Relaxed structures from a DFT study of the step O-H* + MoO2Cl2 → O-MoO2Cl* + HCl on hydroxylated wurtzite ZnO(0001), with 5.6 bridging OH per nm²

They can include metastable forms, forms that only their symmetry keeps from distorting, and reference structures, such as a clean host or a free molecule. Many lattices were held, and may come from another functional. Learned potentials proposed many of the starting structures, and made any amorphous part.

A slab (12 H, 54 O and 48 Zn atoms), relaxed in r2SCAN+rVV10 with the first 54 atoms held:
114
Lattice="11.174 0 0 -5.587 9.677 0 0 0 22" pbc="T T F"
H 0.863 1.576 4.75
H 6.45 1.576 4.75
H 0.863 4.802 4.75
H 6.45 4.801 4.75
H 0.863 8.027 4.75
H 6.45 8.027 4.75
O 0.86 1.577 5.714
O 6.447 1.577 5.714
O 3.672 3.197 5.747
O 9.259 3.197 5.747
O 0.86 4.803 5.714
O 6.447 4.803 5.714
O -1.915 6.423 5.747
O 3.672 6.423 5.747
O 0.86 8.028 5.714
O 6.447 8.029 5.714
O -1.915 9.648 5.747
O 3.672 9.649 5.747
Zn 4.475 1.585 6.342
Zn 10.062 1.585 6.342
Zn -1.112 4.81 6.342
Zn 4.475 4.81 6.342
Zn -1.112 8.036 6.342
Zn 4.475 8.036 6.342
Zn 1.898 3.19 6.375
Zn 7.486 3.19 6.375
Zn -3.689 6.416 6.375
Zn 1.899 6.416 6.375
Zn -3.689 9.642 6.375
Zn 1.898 9.642 6.375
O 4.606 1.587 8.336
O 10.193 1.587 8.336
O 1.751 3.179 8.309
O 7.339 3.179 8.309
O -0.981 4.812 8.336
O 4.606 4.812 8.336
O 1.752 6.405 8.309
O 7.339 6.405 8.309
O -0.981 8.038 8.336
O 4.606 8.038 8.336
O -3.836 9.63 8.309
O 1.751 9.63 8.309
Zn 3.638 3.2 8.916
Zn 9.225 3.2 8.916
Zn -1.949 6.425 8.916
Zn 3.638 6.425 8.916
Zn -1.949 9.651 8.916
Zn 3.638 9.651 8.916
Zn 0.864 1.565 9.022
Zn 6.451 1.565 9.022
Zn 0.864 4.791 9.022
Zn 6.451 4.79 9.022
Zn 0.864 8.016 9.022
Zn 6.451 8.016 9.022
O 3.578 3.191 10.879
O 9.165 3.191 10.879
O -2.009 6.416 10.879
O 3.578 6.417 10.879
O -2.009 9.642 10.879
O 3.578 9.642 10.879
O 0.884 1.575 10.981
O 6.471 1.574 10.981
O 0.884 4.8 10.981
O 6.471 4.8 10.981
O 0.884 8.026 10.981
O 6.471 8.026 10.981
Zn 4.553 1.577 11.428
Zn 10.14 1.577 11.428
Zn -1.034 4.803 11.428
Zn 4.553 4.803 11.428
Zn -1.034 8.029 11.428
Zn 4.553 8.029 11.428
Zn 1.777 3.188 11.709
Zn 7.363 3.187 11.709
Zn 1.776 6.413 11.709
Zn 7.363 6.413 11.709
Zn -3.811 9.639 11.709
Zn 1.776 9.638 11.709
O 4.53 1.571 13.357
O 10.117 1.57 13.357
O -1.057 4.796 13.357
O 4.53 4.797 13.357
O -1.057 8.022 13.357
O 4.53 8.022 13.357
O 1.793 3.177 13.722
O 7.379 3.176 13.722
O 1.792 6.403 13.723
O 7.379 6.402 13.723
O -3.796 9.628 13.723
O 1.792 9.627 13.723
Zn 3.71 3.184 14.066
Zn 9.296 3.183 14.065
Zn -1.878 6.409 14.065
Zn 3.709 6.409 14.065
Zn -1.878 9.635 14.065
Zn 3.709 9.634 14.066
Zn 0.672 1.562 14.328
Zn 6.259 1.561 14.327
Zn 0.672 4.787 14.327
Zn 6.259 4.787 14.327
Zn 0.671 8.012 14.329
Zn 6.258 8.013 14.328
O -0.314 3.182 15.46
O 5.272 3.184 15.461
O -0.315 6.409 15.461
O 5.272 6.409 15.461
O -0.315 9.634 15.461
O 5.271 9.634 15.461
H -0.447 3.188 16.412
H 5.138 3.194 16.413
H -0.449 6.418 16.413
H 5.138 6.418 16.413
H -0.449 9.644 16.413
H 5.136 9.64 16.413

A slab (12 H, 54 O and 48 Zn atoms), relaxed in rev-vdW-DF2 with the first 54 atoms held:
114
Lattice="11.174 0 0 -5.587 9.677 0 0 0 22" pbc="T T F"
H 0.863 1.576 4.75
H 6.45 1.576 4.75
H 0.863 4.802 4.75
H 6.45 4.801 4.75
H 0.863 8.027 4.75
H 6.45 8.027 4.75
O 0.86 1.577 5.714
O 6.447 1.577 5.714
O 3.672 3.197 5.747
O 9.259 3.197 5.747
O 0.86 4.803 5.714
O 6.447 4.803 5.714
O -1.915 6.423 5.747
O 3.672 6.423 5.747
O 0.86 8.028 5.714
O 6.447 8.029 5.714
O -1.915 9.648 5.747
O 3.672 9.649 5.747
Zn 4.475 1.585 6.342
Zn 10.062 1.585 6.342
Zn -1.112 4.81 6.342
Zn 4.475 4.81 6.342
Zn -1.112 8.036 6.342
Zn 4.475 8.036 6.342
Zn 1.898 3.19 6.375
Zn 7.486 3.19 6.375
Zn -3.689 6.416 6.375
Zn 1.899 6.416 6.375
Zn -3.689 9.642 6.375
Zn 1.898 9.642 6.375
O 4.606 1.587 8.336
O 10.193 1.587 8.336
O 1.751 3.179 8.309
O 7.339 3.179 8.309
O -0.981 4.812 8.336
O 4.606 4.812 8.336
O 1.752 6.405 8.309
O 7.339 6.405 8.309
O -0.981 8.038 8.336
O 4.606 8.038 8.336
O -3.836 9.63 8.309
O 1.751 9.63 8.309
Zn 3.638 3.2 8.916
Zn 9.225 3.2 8.916
Zn -1.949 6.425 8.916
Zn 3.638 6.425 8.916
Zn -1.949 9.651 8.916
Zn 3.638 9.651 8.916
Zn 0.864 1.565 9.022
Zn 6.451 1.565 9.022
Zn 0.864 4.791 9.022
Zn 6.451 4.79 9.022
Zn 0.864 8.016 9.022
Zn 6.451 8.016 9.022
O 3.584 3.192 10.9
O 9.171 3.192 10.9
O -2.003 6.418 10.9
O 3.584 6.418 10.9
O -2.003 9.644 10.9
O 3.584 9.644 10.9
O 0.887 1.575 11.001
O 6.474 1.574 11.001
O 0.887 4.8 11.001
O 6.474 4.8 11.001
O 0.887 8.026 11.001
O 6.474 8.026 11.001
Zn 4.557 1.58 11.488
Zn 10.144 1.58 11.488
Zn -1.03 4.806 11.488
Zn 4.557 4.806 11.488
Zn -1.03 8.031 11.488
Zn 4.557 8.031 11.488
Zn 1.781 3.188 11.754
Zn 7.368 3.187 11.754
Zn 1.781 6.413 11.754
Zn 7.368 6.413 11.754
Zn -3.806 9.639 11.755
Zn 1.781 9.639 11.755
O 4.539 1.579 13.43
O 10.126 1.578 13.43
O -1.048 4.804 13.43
O 4.539 4.805 13.43
O -1.048 8.031 13.43
O 4.539 8.03 13.43
O 1.793 3.19 13.785
O 7.379 3.189 13.786
O 1.792 6.415 13.785
O 7.379 6.415 13.786
O -3.796 9.641 13.787
O 1.792 9.64 13.786
Zn 3.709 3.192 14.159
Zn 9.296 3.191 14.158
Zn -1.878 6.417 14.158
Zn 3.709 6.417 14.158
Zn -1.878 9.643 14.159
Zn 3.709 9.642 14.16
Zn 0.682 1.578 14.419
Zn 6.269 1.577 14.419
Zn 0.683 4.803 14.419
Zn 6.269 4.803 14.419
Zn 0.681 8.028 14.42
Zn 6.268 8.028 14.42
O -0.309 3.191 15.564
O 5.276 3.193 15.564
O -0.31 6.418 15.564
O 5.276 6.418 15.564
O -0.311 9.643 15.564
O 5.274 9.642 15.565
H -0.444 3.191 16.526
H 5.14 3.197 16.527
H -0.446 6.422 16.526
H 5.14 6.421 16.526
H -0.447 9.647 16.527
H 5.137 9.642 16.527

A slab (12 H, 54 O and 48 Zn atoms), relaxed in PBEsol with the first 54 atoms held:
114
Lattice="11.174 0 0 -5.587 9.677 0 0 0 22" pbc="T T F"
H 0.863 1.576 4.75
H 6.45 1.576 4.75
H 0.863 4.802 4.75
H 6.45 4.801 4.75
H 0.863 8.027 4.75
H 6.45 8.027 4.75
O 0.86 1.577 5.714
O 6.447 1.577 5.714
O 3.672 3.197 5.747
O 9.259 3.197 5.747
O 0.86 4.803 5.714
O 6.447 4.803 5.714
O -1.915 6.423 5.747
O 3.672 6.423 5.747
O 0.86 8.028 5.714
O 6.447 8.029 5.714
O -1.915 9.648 5.747
O 3.672 9.649 5.747
Zn 4.475 1.585 6.342
Zn 10.062 1.585 6.342
Zn -1.112 4.81 6.342
Zn 4.475 4.81 6.342
Zn -1.112 8.036 6.342
Zn 4.475 8.036 6.342
Zn 1.898 3.19 6.375
Zn 7.486 3.19 6.375
Zn -3.689 6.416 6.375
Zn 1.899 6.416 6.375
Zn -3.689 9.642 6.375
Zn 1.898 9.642 6.375
O 4.606 1.587 8.336
O 10.193 1.587 8.336
O 1.751 3.179 8.309
O 7.339 3.179 8.309
O -0.981 4.812 8.336
O 4.606 4.812 8.336
O 1.752 6.405 8.309
O 7.339 6.405 8.309
O -0.981 8.038 8.336
O 4.606 8.038 8.336
O -3.836 9.63 8.309
O 1.751 9.63 8.309
Zn 3.638 3.2 8.916
Zn 9.225 3.2 8.916
Zn -1.949 6.425 8.916
Zn 3.638 6.425 8.916
Zn -1.949 9.651 8.916
Zn 3.638 9.651 8.916
Zn 0.864 1.565 9.022
Zn 6.451 1.565 9.022
Zn 0.864 4.791 9.022
Zn 6.451 4.79 9.022
Zn 0.864 8.016 9.022
Zn 6.451 8.016 9.022
O 3.583 3.193 10.881
O 9.17 3.192 10.881
O -2.004 6.418 10.882
O 3.583 6.418 10.881
O -2.004 9.644 10.881
O 3.583 9.644 10.881
O 0.889 1.575 10.985
O 6.476 1.574 10.985
O 0.889 4.801 10.985
O 6.476 4.801 10.985
O 0.889 8.026 10.985
O 6.476 8.026 10.985
Zn 4.558 1.58 11.439
Zn 10.145 1.58 11.439
Zn -1.029 4.806 11.439
Zn 4.558 4.806 11.439
Zn -1.029 8.032 11.439
Zn 4.558 8.031 11.438
Zn 1.782 3.188 11.721
Zn 7.369 3.188 11.721
Zn 1.782 6.414 11.722
Zn 7.369 6.414 11.722
Zn -3.805 9.639 11.722
Zn 1.782 9.639 11.722
O 4.533 1.579 13.367
O 10.12 1.578 13.367
O -1.054 4.804 13.368
O 4.534 4.805 13.367
O -1.054 8.03 13.367
O 4.533 8.03 13.367
O 1.797 3.19 13.734
O 7.384 3.189 13.735
O 1.797 6.415 13.735
O 7.384 6.415 13.735
O -3.791 9.641 13.736
O 1.797 9.64 13.735
Zn 3.713 3.192 14.073
Zn 9.3 3.191 14.072
Zn -1.874 6.417 14.072
Zn 3.713 6.417 14.072
Zn -1.875 9.643 14.073
Zn 3.713 9.642 14.074
Zn 0.674 1.578 14.336
Zn 6.262 1.577 14.335
Zn 0.675 4.803 14.336
Zn 6.261 4.803 14.336
Zn 0.673 8.028 14.338
Zn 6.26 8.028 14.337
O -0.307 3.191 15.457
O 5.278 3.193 15.458
O -0.308 6.418 15.458
O 5.278 6.418 15.458
O -0.309 9.643 15.458
O 5.275 9.642 15.459
H -0.441 3.19 16.419
H 5.142 3.197 16.42
H -0.443 6.422 16.42
H 5.143 6.421 16.42
H -0.444 9.646 16.42
H 5.139 9.641 16.421

A slab (1 Cl, 11 H, 1 Mo, 56 O and 48 Zn atoms), relaxed in r2SCAN+rVV10 with the first 54 atoms held:
117
Lattice="11.174 0 0 -5.587 9.677 0 0 0 24" pbc="T T F"
H 0.863 1.576 4.75
H 6.45 1.576 4.75
H 0.863 4.802 4.75
H 6.45 4.801 4.75
H 0.863 8.027 4.75
H 6.45 8.027 4.75
O 0.86 1.577 5.714
O 6.447 1.577 5.714
O 3.672 3.197 5.747
O 9.259 3.197 5.747
O 0.86 4.803 5.714
O 6.447 4.803 5.714
O -1.915 6.423 5.747
O 3.672 6.423 5.747
O 0.86 8.028 5.714
O 6.447 8.029 5.714
O -1.915 9.648 5.747
O 3.672 9.649 5.747
Zn 4.475 1.585 6.342
Zn 10.062 1.585 6.342
Zn -1.112 4.81 6.342
Zn 4.475 4.81 6.342
Zn -1.112 8.036 6.342
Zn 4.475 8.036 6.342
Zn 1.898 3.19 6.375
Zn 7.486 3.19 6.375
Zn -3.689 6.416 6.375
Zn 1.899 6.416 6.375
Zn -3.689 9.642 6.375
Zn 1.898 9.642 6.375
O 4.606 1.587 8.336
O 10.193 1.587 8.336
O 1.751 3.179 8.309
O 7.339 3.179 8.309
O -0.981 4.812 8.336
O 4.606 4.812 8.336
O 1.752 6.405 8.309
O 7.339 6.405 8.309
O -0.981 8.038 8.336
O 4.606 8.038 8.336
O -3.836 9.63 8.309
O 1.751 9.63 8.309
Zn 3.638 3.2 8.916
Zn 9.225 3.2 8.916
Zn -1.949 6.425 8.916
Zn 3.638 6.425 8.916
Zn -1.949 9.651 8.916
Zn 3.638 9.651 8.916
Zn 0.864 1.565 9.022
Zn 6.451 1.565 9.022
Zn 0.864 4.791 9.022
Zn 6.451 4.79 9.022
Zn 0.864 8.016 9.022
Zn 6.451 8.016 9.022
O 3.597 3.152 10.894
O 9.205 3.233 10.884
O -1.989 6.427 10.902
O 3.593 6.398 10.874
O -1.998 9.614 10.901
O 3.594 9.66 10.871
O 0.89 1.583 10.972
O 6.454 1.617 10.99
O 0.891 4.775 10.982
O 6.45 4.812 10.962
O 0.884 8.038 11.003
O 6.433 8.039 10.962
Zn 10.154 1.6 11.438
Zn 4.543 1.545 11.5
Zn -1.003 4.832 11.516
Zn 4.546 4.779 11.456
Zn -1.027 8.023 11.527
Zn 4.53 8.026 11.452
Zn 7.38 0.006 11.648
Zn 1.797 3.172 11.73
Zn 7.397 3.236 11.66
Zn 1.79 6.388 11.668
Zn 7.341 6.431 11.652
Zn -3.832 9.633 11.686
O 10.117 1.605 13.353
O 4.519 4.728 13.384
O 4.429 8.01 13.375
O 4.56 1.434 13.46
O -0.963 4.888 13.465
O -0.974 8.003 13.501
O 7.287 6.459 13.614
O 7.398 0.113 13.664
O 1.85 3.126 13.735
O 7.454 3.321 13.657
O 1.794 6.369 13.666
O -3.874 9.614 13.665
Zn 9.317 -0.001 14.09
Zn 3.754 3.103 14.131
Zn -1.824 3.237 14.11
Zn -2.006 6.401 14.06
Zn 3.7 6.351 14.106
Zn 0.926 8.067 14.102
Zn -1.988 9.559 14.12
Zn 6.374 1.734 14.177
Zn 6.271 4.846 14.326
Zn 6.189 8.009 14.323
Zn 0.667 1.545 14.354
Zn 0.781 4.707 14.414
O -0.323 3.064 15.449
O 5.388 3.078 15.434
O 5.274 6.364 15.443
O 5.279 9.594 15.464
O -1.914 6.518 16.037
O 0.615 8.53 15.998
O -1.931 9.266 16.174
H 5.311 2.949 16.384
H -0.349 3.3 16.382
H 5.148 6.339 16.397
H 5.09 9.611 16.407
H -2.834 9.194 16.509
Cl 0.905 5.677 16.668
Mo -0.768 7.689 16.744
O -0.842 7.769 18.431

A slab (1 Cl, 11 H, 1 Mo, 56 O and 48 Zn atoms), relaxed in rev-vdW-DF2 with the first 54 atoms held:
117
Lattice="11.174 0 0 -5.587 9.677 0 0 0 24" pbc="T T F"
H 0.863 1.576 4.75
H 6.45 1.576 4.75
H 0.863 4.802 4.75
H 6.45 4.801 4.75
H 0.863 8.027 4.75
H 6.45 8.027 4.75
O 0.86 1.577 5.714
O 6.447 1.577 5.714
O 3.672 3.197 5.747
O 9.259 3.197 5.747
O 0.86 4.803 5.714
O 6.447 4.803 5.714
O -1.915 6.423 5.747
O 3.672 6.423 5.747
O 0.86 8.028 5.714
O 6.447 8.029 5.714
O -1.915 9.648 5.747
O 3.672 9.649 5.747
Zn 4.475 1.585 6.342
Zn 10.062 1.585 6.342
Zn -1.112 4.81 6.342
Zn 4.475 4.81 6.342
Zn -1.112 8.036 6.342
Zn 4.475 8.036 6.342
Zn 1.898 3.19 6.375
Zn 7.486 3.19 6.375
Zn -3.689 6.416 6.375
Zn 1.899 6.416 6.375
Zn -3.689 9.642 6.375
Zn 1.898 9.642 6.375
O 4.606 1.587 8.336
O 10.193 1.587 8.336
O 1.751 3.179 8.309
O 7.339 3.179 8.309
O -0.981 4.812 8.336
O 4.606 4.812 8.336
O 1.752 6.405 8.309
O 7.339 6.405 8.309
O -0.981 8.038 8.336
O 4.606 8.038 8.336
O -3.836 9.63 8.309
O 1.751 9.63 8.309
Zn 3.638 3.2 8.916
Zn 9.225 3.2 8.916
Zn -1.949 6.425 8.916
Zn 3.638 6.425 8.916
Zn -1.949 9.651 8.916
Zn 3.638 9.651 8.916
Zn 0.864 1.565 9.022
Zn 6.451 1.565 9.022
Zn 0.864 4.791 9.022
Zn 6.451 4.79 9.022
Zn 0.864 8.016 9.022
Zn 6.451 8.016 9.022
O 3.598 3.154 10.913
O 9.207 3.227 10.904
O -1.98 6.421 10.921
O 3.595 6.395 10.895
O -1.993 9.61 10.919
O 3.602 9.652 10.891
O 0.891 1.581 10.99
O 6.458 1.614 11.005
O 0.89 4.774 11.002
O 6.452 4.811 10.98
O 0.884 8.032 11.021
O 6.44 8.039 10.979
Zn 4.546 1.543 11.538
Zn 10.156 1.594 11.489
Zn 4.549 4.779 11.513
Zn 4.538 8.019 11.505
Zn -1.003 4.824 11.571
Zn -1.026 8.021 11.582
Zn 7.383 0.001 11.68
Zn 7.398 3.235 11.702
Zn 1.791 6.384 11.717
Zn 7.351 6.431 11.69
Zn -3.824 9.637 11.728
Zn 1.796 3.172 11.771
O 10.121 1.6 13.419
O 4.445 7.996 13.442
O 4.56 1.429 13.51
O 4.522 4.718 13.455
O -0.966 4.876 13.536
O -0.98 7.998 13.57
O 7.398 0.097 13.716
O 7.442 3.31 13.719
O 1.79 6.361 13.735
O 7.294 6.451 13.67
O -3.869 9.613 13.725
O 1.839 3.124 13.796
Zn 3.744 3.091 14.215
Zn -1.839 3.225 14.204
Zn 3.696 6.343 14.199
Zn -2.002 6.393 14.167
Zn 0.916 8.061 14.187
Zn -1.984 9.562 14.218
Zn 3.73 9.664 14.164
Zn 6.375 1.71 14.26
Zn 0.671 1.541 14.44
Zn 6.276 4.84 14.408
Zn 6.209 8.005 14.399
Zn 0.779 4.707 14.51
O 5.376 3.035 15.535
O 5.281 6.346 15.541
O -0.331 3.066 15.55
O 5.284 9.586 15.558
O 0.641 8.523 16.104
O -1.905 6.505 16.158
O -1.908 9.263 16.288
H 5.289 2.879 16.492
H -0.371 3.281 16.499
H 5.16 6.306 16.505
H 5.09 9.591 16.511
H -2.82 9.19 16.631
Cl 0.926 5.67 16.794
Mo -0.741 7.673 16.868
O -0.816 7.764 18.566

A slab (1 Cl, 11 H, 1 Mo, 56 O and 48 Zn atoms), relaxed in PBEsol with the first 54 atoms held:
117
Lattice="11.174 0 0 -5.587 9.677 0 0 0 24" pbc="T T F"
H 0.863 1.576 4.75
H 6.45 1.576 4.75
H 0.863 4.802 4.75
H 6.45 4.801 4.75
H 0.863 8.027 4.75
H 6.45 8.027 4.75
O 0.86 1.577 5.714
O 6.447 1.577 5.714
O 3.672 3.197 5.747
O 9.259 3.197 5.747
O 0.86 4.803 5.714
O 6.447 4.803 5.714
O -1.915 6.423 5.747
O 3.672 6.423 5.747
O 0.86 8.028 5.714
O 6.447 8.029 5.714
O -1.915 9.648 5.747
O 3.672 9.649 5.747
Zn 4.475 1.585 6.342
Zn 10.062 1.585 6.342
Zn -1.112 4.81 6.342
Zn 4.475 4.81 6.342
Zn -1.112 8.036 6.342
Zn 4.475 8.036 6.342
Zn 1.898 3.19 6.375
Zn 7.486 3.19 6.375
Zn -3.689 6.416 6.375
Zn 1.899 6.416 6.375
Zn -3.689 9.642 6.375
Zn 1.898 9.642 6.375
O 4.606 1.587 8.336
O 10.193 1.587 8.336
O 1.751 3.179 8.309
O 7.339 3.179 8.309
O -0.981 4.812 8.336
O 4.606 4.812 8.336
O 1.752 6.405 8.309
O 7.339 6.405 8.309
O -0.981 8.038 8.336
O 4.606 8.038 8.336
O -3.836 9.63 8.309
O 1.751 9.63 8.309
Zn 3.638 3.2 8.916
Zn 9.225 3.2 8.916
Zn -1.949 6.425 8.916
Zn 3.638 6.425 8.916
Zn -1.949 9.651 8.916
Zn 3.638 9.651 8.916
Zn 0.864 1.565 9.022
Zn 6.451 1.565 9.022
Zn 0.864 4.791 9.022
Zn 6.451 4.79 9.022
Zn 0.864 8.016 9.022
Zn 6.451 8.016 9.022
O 3.6 3.148 10.895
O 9.21 3.23 10.885
O -1.981 6.424 10.902
O 3.591 6.395 10.877
O -1.993 9.606 10.901
O 3.597 9.654 10.873
O 0.894 1.579 10.973
O 6.459 1.615 10.99
O 0.893 4.773 10.985
O 6.453 4.812 10.962
O 0.886 8.032 11.005
O 6.44 8.041 10.963
Zn 10.158 1.595 11.435
Zn 4.546 1.537 11.496
Zn -1.001 4.83 11.527
Zn 4.548 4.778 11.458
Zn -1.024 8.019 11.545
Zn 4.537 8.02 11.453
Zn 7.381 0 11.65
Zn 1.798 3.17 11.735
Zn 7.402 3.237 11.662
Zn 1.789 6.384 11.685
Zn 7.351 6.432 11.653
Zn -3.82 9.635 11.697
O 10.116 1.602 13.352
O 4.515 4.719 13.385
O 4.433 8 13.376
O 4.56 1.418 13.455
O -0.97 4.888 13.477
O -0.975 7.992 13.515
O 7.289 6.452 13.616
O 7.395 0.099 13.67
O 1.847 3.119 13.74
O 7.454 3.317 13.66
O 1.792 6.358 13.686
O -3.863 9.61 13.678
Zn 3.752 3.088 14.118
Zn -1.828 3.23 14.11
Zn 3.7 6.344 14.105
Zn -2.011 6.396 14.096
Zn 0.919 8.058 14.12
Zn -1.978 9.55 14.148
Zn 3.73 9.668 14.072
Zn 6.376 1.728 14.16
Zn 6.264 4.841 14.324
Zn 6.193 8.006 14.319
Zn 0.663 1.536 14.359
Zn 0.773 4.696 14.425
O -0.324 3.057 15.443
O 5.385 3.063 15.417
O 5.275 6.355 15.434
O 5.278 9.589 15.449
O 0.646 8.476 16.025
O -1.939 6.511 16.066
O -1.886 9.247 16.191
H 5.306 2.914 16.375
H -0.34 3.324 16.379
H 5.153 6.321 16.397
H 5.085 9.606 16.402
H -2.802 9.164 16.517
Cl 0.845 5.634 16.696
Mo -0.752 7.65 16.766
O -0.835 7.744 18.456
